Relaxed point defects in Mg5CdO6 (C2/m)

Each is one defect in a periodic cell, named by the atoms that it adds and removes. Nearby atoms may have rearranged, and its site needn't be the most stable one. Unless it was free, the lattice is the bulk crystal's, which may come from another functional.

One O vacancy (Cd8Mg40O47), relaxed in r2SCAN:
95
Lattice="3.5556 0 -9.9329 -5.2843 -9.1448 -0.0061 0 18.2896 0" pbc="T T T"
Mg 0.898 -1.549 -9.928
Mg -1.708 -0.024 -9.936
Mg 0.927 1.51 -9.922
Mg -1.696 3.041 -9.935
Mg 0.918 4.582 -9.933
Mg -1.726 6.071 -9.937
Mg 3.549 6.097 -9.93
Mg 0.906 7.621 -9.919
Mg 0.92 13.699 -9.923
O -0.752 -4.623 -8.756
O 1.878 -0.017 -8.765
O -0.74 4.556 -8.775
O 1.918 9.132 -8.775
O -0.903 -1.629 -8.73
O -0.89 1.607 -8.722
O 1.781 2.931 -8.709
O 1.741 6.172 -8.734
O -0.912 7.502 -8.736
O 1.751 12.106 -8.72
O 1.728 15.312 -8.721
Cd -0.214 9.553 -7.791
Cd -2.593 4.579 -7.454
Mg 0.029 6.173 -7.451
Mg 0.021 -3.023 -7.44
Cd 0.008 -0.012 -7.445
Mg 2.581 1.523 -7.362
Mg 0.015 3.052 -7.439
Cd 2.661 4.579 -7.436
Mg -2.598 7.62 -7.449
Mg 2.609 7.642 -7.45
Mg 2.655 10.662 -7.441
Mg 0.081 12.262 -7.367
O -1.689 -6.173 -6.16
O -1.692 -2.958 -6.177
O 0.952 -1.608 -6.171
O 0.936 1.614 -6.151
O -1.683 2.969 -6.17
O -1.689 6.183 -6.176
O 0.933 7.576 -6.207
O 0.974 10.763 -6.151
O -1.835 0.005 -6.127
O 0.806 4.575 -6.124
O -1.849 9.139 -6.106
O 0.812 13.733 -6.116
Mg -0.867 -4.56 -4.951
Mg -0.878 -1.526 -4.966
Mg -0.87 1.526 -4.959
Mg -3.488 3.047 -4.954
Mg -0.862 4.588 -4.967
Mg -3.498 6.102 -4.974
Mg 1.763 6.121 -4.984
Mg -0.83 7.648 -5.029
Mg -3.51 9.128 -4.951
Mg 1.734 9.142 -5.033
Mg -0.847 10.66 -4.98
Mg -3.512 -6.092 -4.946
O -2.534 -4.577 -3.792
O -2.689 -1.62 -3.763
O 0.104 -0.006 -3.791
O -2.526 4.573 -3.799
O -0.042 6.188 -3.768
O -2.695 7.526 -3.758
O 0.118 9.15 -3.798
O -0.037 12.108 -3.754
O -0.047 15.321 -3.757
O -2.672 1.62 -3.746
O -0.04 2.958 -3.736
O -2.686 10.758 -3.742
Mg -4.388 -7.629 -2.471
Cd -4.39 -4.573 -2.489
Mg -1.759 -3.05 -2.487
Cd -1.767 -0.006 -2.503
Mg -4.383 1.524 -2.494
Mg -1.748 3.039 -2.48
Cd -4.388 4.566 -2.486
Mg -1.749 6.11 -2.497
Mg -4.39 7.593 -2.502
Mg 0.89 7.608 -2.496
Cd -1.741 9.125 -2.506
Mg -1.74 12.183 -2.495
O -3.471 -6.207 -1.172
O -3.468 -2.981 -1.205
O -0.83 -1.635 -1.22
O -3.604 -0.012 -1.165
O -0.796 1.581 -1.168
O -3.444 2.955 -1.202
O -0.964 4.561 -1.157
O -3.459 6.173 -1.213
O -0.813 7.527 -1.216
O -3.607 9.128 -1.179
O -0.799 10.75 -1.217
O -0.97 13.701 -1.162
Mg -0.045 -0.114 -0.066
Mg -2.516 10.654 -0.065
Mg -0.01 3.068 -0.013
